Relaxed structures from a DFT study of SiH2OCH(CH2N(CH3)2)(CH3) adsorbed on Si-terminated NiSi2(111)

They can include metastable forms and reference structures, such as a clean host or a free molecule. Learned potentials proposed many of the starting structures, and made any amorphous part.

A slab (C5H14NNi36OSi73), relaxed in rev-vdW-DF2 with the first 54 atoms held:
130
Lattice="11.5344 0 0 -5.7672 9.9891 0 0 0 30" pbc="T T F"
Si 0 2.22 6
Si 3.845 2.22 6
Si 7.69 2.22 6
Si -1.922 5.55 6
Si 1.922 5.55 6
Si 5.767 5.55 6
Si -3.845 8.879 6
Si 0 8.879 6
Si 3.845 8.879 6
Ni 1.922 1.11 6.785
Ni 5.767 1.11 6.785
Ni 9.612 1.11 6.785
Ni 0 4.44 6.785
Ni 3.845 4.44 6.785
Ni 7.69 4.44 6.785
Ni -1.922 7.769 6.785
Ni 1.922 7.769 6.785
Ni 5.767 7.769 6.785
Si 0 0 7.57
Si 3.845 0 7.57
Si 7.69 0 7.57
Si -1.922 3.33 7.57
Si 1.922 3.33 7.57
Si 5.767 3.33 7.57
Si -3.845 6.659 7.57
Si 0 6.659 7.57
Si 3.845 6.659 7.57
Si 1.922 1.11 9.139
Si 5.767 1.11 9.139
Si 9.612 1.11 9.139
Si 0 4.44 9.139
Si 3.845 4.44 9.139
Si 7.69 4.44 9.139
Si -1.922 7.769 9.139
Si 1.922 7.769 9.139
Si 5.767 7.769 9.139
Ni 0 0 9.924
Ni 3.845 0 9.924
Ni 7.69 0 9.924
Ni -1.922 3.33 9.924
Ni 1.922 3.33 9.924
Ni 5.767 3.33 9.924
Ni -3.845 6.659 9.924
Ni 0 6.659 9.924
Ni 3.845 6.659 9.924
Si 0 2.22 10.709
Si 3.845 2.22 10.709
Si 7.69 2.22 10.709
Si -1.922 5.55 10.709
Si 1.922 5.55 10.709
Si 5.767 5.55 10.709
Si -3.845 8.879 10.709
Si 0 8.879 10.709
Si 3.845 8.879 10.709
Si -1.883 3.308 12.277
Si 1.953 3.309 12.277
Si 5.798 3.307 12.275
Si -3.808 6.639 12.277
Si 0.034 6.64 12.274
Si 3.873 6.64 12.262
Si -5.733 9.969 12.275
Si -1.888 9.97 12.275
Si 1.954 9.971 12.273
Ni 0.037 2.192 13.067
Ni 3.879 2.201 13.065
Ni 7.728 2.199 13.063
Ni -1.879 5.524 13.072
Ni 1.962 5.533 13.055
Ni 5.79 5.531 13.051
Ni -3.809 8.858 13.067
Ni 0.04 8.857 13.061
Ni 3.876 8.853 13.055
Si 5.8 1.085 13.849
Si 9.651 1.082 13.833
Si 7.719 4.423 13.812
Si 5.801 7.746 13.84
Si 1.967 1.089 13.872
Si 0.054 4.412 13.857
Si 3.874 4.415 13.863
Si -1.879 7.749 13.85
Si 1.959 7.742 13.854
Si 7.745 2.186 15.448
Si 1.979 5.527 15.445
Si 5.796 5.516 15.422
Si -3.784 8.848 15.444
Si 0.058 8.843 15.445
Si 3.892 8.846 15.43
Si 0.072 2.181 15.464
Si 3.905 2.182 15.46
Si -1.848 5.514 15.459
Ni 9.672 1.074 16.127
Ni 7.721 4.427 16.093
Ni 5.814 7.73 16.144
Ni 1.992 1.081 16.196
Ni 5.826 1.071 16.159
Ni 0.094 4.398 16.154
Ni 3.879 4.395 16.176
Ni -1.862 7.737 16.161
Ni 1.978 7.742 16.165
Si -1.881 3.317 16.858
Si 5.843 3.307 16.858
Si -3.8 6.621 16.87
Si 0.057 6.612 16.904
Si 3.897 6.619 16.877
Si -5.715 9.939 16.852
Si -1.858 9.949 16.897
Si 1.991 9.964 16.893
Si 1.974 3.286 17.019
H -0.229 1.962 18.5
H 3.912 2.148 19.091
Si 9.321 3.691 19.15
H 4.164 3.921 19.11
H 2.387 5.409 19.129
N 2.136 3.314 19.182
H 0.7 4.863 19.411
H -2.388 5.148 19.437
C 3.567 3.1 19.521
H 1.856 1.288 19.611
C -0.11 2.09 19.596
H 8.109 2.941 19.629
C 1.75 4.674 19.642
C 1.373 2.238 19.89
H 9.824 0.706 20.037
O -0.843 3.246 20.012
H 5.658 9.93 19.968
C 10.885 0.844 20.29
H 3.683 3.072 20.617
H 1.906 4.749 20.731
H 1.516 2.396 20.976
H 10.975 0.949 21.382

A slab (C5H14NNi36OSi73), relaxed in rev-vdW-DF2 with the first 54 atoms held:
130
Lattice="11.5344 0 0 -5.7672 9.9891 0 0 0 30" pbc="T T F"
Si 0 2.22 6
Si 3.845 2.22 6
Si 7.69 2.22 6
Si -1.922 5.55 6
Si 1.922 5.55 6
Si 5.767 5.55 6
Si -3.845 8.879 6
Si 0 8.879 6
Si 3.845 8.879 6
Ni 1.922 1.11 6.785
Ni 5.767 1.11 6.785
Ni 9.612 1.11 6.785
Ni 0 4.44 6.785
Ni 3.845 4.44 6.785
Ni 7.69 4.44 6.785
Ni -1.922 7.769 6.785
Ni 1.922 7.769 6.785
Ni 5.767 7.769 6.785
Si 0 0 7.57
Si 3.845 0 7.57
Si 7.69 0 7.57
Si -1.922 3.33 7.57
Si 1.922 3.33 7.57
Si 5.767 3.33 7.57
Si -3.845 6.659 7.57
Si 0 6.659 7.57
Si 3.845 6.659 7.57
Si 1.922 1.11 9.139
Si 5.767 1.11 9.139
Si 9.612 1.11 9.139
Si 0 4.44 9.139
Si 3.845 4.44 9.139
Si 7.69 4.44 9.139
Si -1.922 7.769 9.139
Si 1.922 7.769 9.139
Si 5.767 7.769 9.139
Ni 0 0 9.924
Ni 3.845 0 9.924
Ni 7.69 0 9.924
Ni -1.922 3.33 9.924
Ni 1.922 3.33 9.924
Ni 5.767 3.33 9.924
Ni -3.845 6.659 9.924
Ni 0 6.659 9.924
Ni 3.845 6.659 9.924
Si 0 2.22 10.709
Si 3.845 2.22 10.709
Si 7.69 2.22 10.709
Si -1.922 5.55 10.709
Si 1.922 5.55 10.709
Si 5.767 5.55 10.709
Si -3.845 8.879 10.709
Si 0 8.879 10.709
Si 3.845 8.879 10.709
Si -1.891 3.308 12.277
Si 1.955 3.31 12.274
Si 5.802 3.31 12.278
Si -3.81 6.64 12.275
Si 0.033 6.636 12.274
Si 3.883 6.644 12.265
Si -5.733 9.973 12.274
Si -1.89 9.97 12.276
Si 1.957 9.97 12.273
Ni 0.034 2.201 13.069
Ni 3.878 2.203 13.06
Ni 7.727 2.193 13.065
Ni -1.886 5.524 13.068
Ni 1.971 5.531 13.056
Ni 5.799 5.535 13.055
Ni -3.813 8.858 13.06
Ni 0.038 8.854 13.056
Ni 3.883 8.86 13.062
Si 1.961 1.086 13.85
Si 5.8 1.086 13.845
Si 9.652 1.088 13.85
Si 0.047 4.422 13.828
Si 7.72 4.415 13.843
Si -1.885 7.747 13.844
Si 1.965 7.747 13.843
Si 3.89 4.416 13.862
Si 5.806 7.748 13.853
Si 1.999 5.512 15.431
Si 5.821 5.54 15.441
Si -3.788 8.845 15.442
Si 0.056 8.846 15.432
Si 3.904 8.857 15.437
Si 0.056 2.19 15.461
Si 3.883 2.183 15.451
Si 7.735 2.182 15.463
Si -1.875 5.508 15.457
Ni 5.808 1.077 16.15
Ni 0.08 4.418 16.116
Ni 7.717 4.405 16.131
Ni -1.863 7.734 16.149
Ni 1.988 7.732 16.148
Ni 1.975 1.072 16.162
Ni 9.662 1.087 16.155
Ni 3.917 4.4 16.178
Ni 5.822 7.751 16.165
Si -1.861 3.324 16.911
Si 1.971 3.306 16.898
Si 5.819 3.293 16.933
Si -3.787 6.619 16.89
Si 0.066 6.623 16.866
Si 3.904 6.622 16.881
Si -1.869 9.947 16.878
Si 1.98 9.944 16.864
Si -5.723 9.969 16.894
H 7.724 2.273 18.431
N 5.916 3.218 19.009
H 4.43 1.709 19.132
H 7.066 5.001 19.128
H 5.286 5.22 19.148
Si -1.464 3.789 19.198
C 7.051 2.274 19.305
H 3.832 3.386 19.329
H -1.138 5.245 19.302
H 6.611 1.269 19.363
C 6.122 4.603 19.51
C 4.647 2.692 19.574
H -0.288 2.97 19.651
H 9.278 0.916 19.959
O 8.801 3.647 20.287
C 7.936 2.537 20.524
H 6.136 4.609 20.61
H 4.739 2.598 20.668
C 8.723 1.268 20.845
H 8.048 0.461 21.164
H 7.326 2.814 21.402
H 9.441 1.469 21.651

A slab (C5H14NNi36OSi73), relaxed in rev-vdW-DF2 with the first 54 atoms held:
130
Lattice="11.5344 0 0 -5.7672 9.9891 0 0 0 30" pbc="T T F"
Si 0 2.22 6
Si 3.845 2.22 6
Si 7.69 2.22 6
Si -1.922 5.55 6
Si 1.922 5.55 6
Si 5.767 5.55 6
Si -3.845 8.879 6
Si 0 8.879 6
Si 3.845 8.879 6
Ni 1.922 1.11 6.785
Ni 5.767 1.11 6.785
Ni 9.612 1.11 6.785
Ni 0 4.44 6.785
Ni 3.845 4.44 6.785
Ni 7.69 4.44 6.785
Ni -1.922 7.769 6.785
Ni 1.922 7.769 6.785
Ni 5.767 7.769 6.785
Si 0 0 7.57
Si 3.845 0 7.57
Si 7.69 0 7.57
Si -1.922 3.33 7.57
Si 1.922 3.33 7.57
Si 5.767 3.33 7.57
Si -3.845 6.659 7.57
Si 0 6.659 7.57
Si 3.845 6.659 7.57
Si 1.922 1.11 9.139
Si 5.767 1.11 9.139
Si 9.612 1.11 9.139
Si 0 4.44 9.139
Si 3.845 4.44 9.139
Si 7.69 4.44 9.139
Si -1.922 7.769 9.139
Si 1.922 7.769 9.139
Si 5.767 7.769 9.139
Ni 0 0 9.924
Ni 3.845 0 9.924
Ni 7.69 0 9.924
Ni -1.922 3.33 9.924
Ni 1.922 3.33 9.924
Ni 5.767 3.33 9.924
Ni -3.845 6.659 9.924
Ni 0 6.659 9.924
Ni 3.845 6.659 9.924
Si 0 2.22 10.709
Si 3.845 2.22 10.709
Si 7.69 2.22 10.709
Si -1.922 5.55 10.709
Si 1.922 5.55 10.709
Si 5.767 5.55 10.709
Si -3.845 8.879 10.709
Si 0 8.879 10.709
Si 3.845 8.879 10.709
Si -1.887 3.312 12.274
Si 1.954 3.311 12.274
Si 5.802 3.315 12.277
Si -3.812 6.639 12.274
Si 0.034 6.638 12.273
Si 3.88 6.644 12.278
Si -5.738 9.968 12.277
Si -1.895 9.965 12.264
Si 1.958 9.972 12.275
Ni 3.877 2.188 13.048
Ni 0.038 2.199 13.059
Ni 7.728 2.2 13.065
Ni -1.883 5.533 13.062
Ni 1.96 5.53 13.067
Ni 5.803 5.537 13.076
Ni -3.809 8.856 13.058
Ni 0.028 8.86 13.051
Ni 3.877 8.86 13.069
Si 5.805 1.088 13.836
Si 3.883 4.408 13.819
Si -1.889 7.748 13.849
Si 1.954 7.751 13.829
Si 1.956 1.082 13.853
Si 9.659 1.091 13.873
Si 0.035 4.413 13.852
Si 7.732 4.421 13.851
Si 5.806 7.758 13.867
Si 3.891 2.177 15.418
Si 7.757 2.19 15.446
Si -1.867 5.522 15.443
Si -3.79 8.835 15.445
Si 0.053 8.847 15.421
Si 0.06 2.197 15.454
Si 1.978 5.518 15.456
Si 5.829 5.529 15.467
Si 3.899 8.864 15.469
Ni 5.824 1.082 16.141
Ni 3.902 4.378 16.101
Ni 1.966 7.752 16.12
Ni 1.968 1.063 16.159
Ni 9.692 1.084 16.195
Ni 0.055 4.412 16.162
Ni 7.751 4.412 16.16
Ni -1.866 7.734 16.159
Ni 5.826 7.761 16.173
Si -1.853 9.959 16.832
Si -1.87 3.312 16.881
Si 1.988 3.29 16.885
Si 5.81 3.301 16.878
Si -3.802 6.639 16.92
Si 0.061 6.639 16.889
Si 3.891 6.612 16.864
Si 1.966 9.965 16.872
Si -5.7 9.949 17.007
H 3.552 8.869 18.608
H 2.24 0.737 19.084
Si 3.716 6.074 19.137
H -3.709 8.945 19.137
N 0.238 0.05 19.183
H 0.445 2.146 19.186
H 10.298 1.575 19.265
H 2.555 5.167 19.395
H 4.982 5.37 19.543
H 5.783 7.997 19.484
C -4.091 9.899 19.529
C -0.22 1.387 19.624
C 3.791 8.752 19.686
C 5.305 8.911 19.872
O 3.474 7.42 20.101
H 8.715 0.73 20.158
H 1.861 9.34 20.393
C 2.901 9.678 20.499
H -3.976 9.917 20.626
H -0.183 1.457 20.724
H 5.532 8.977 20.953
H 3.173 9.635 21.565
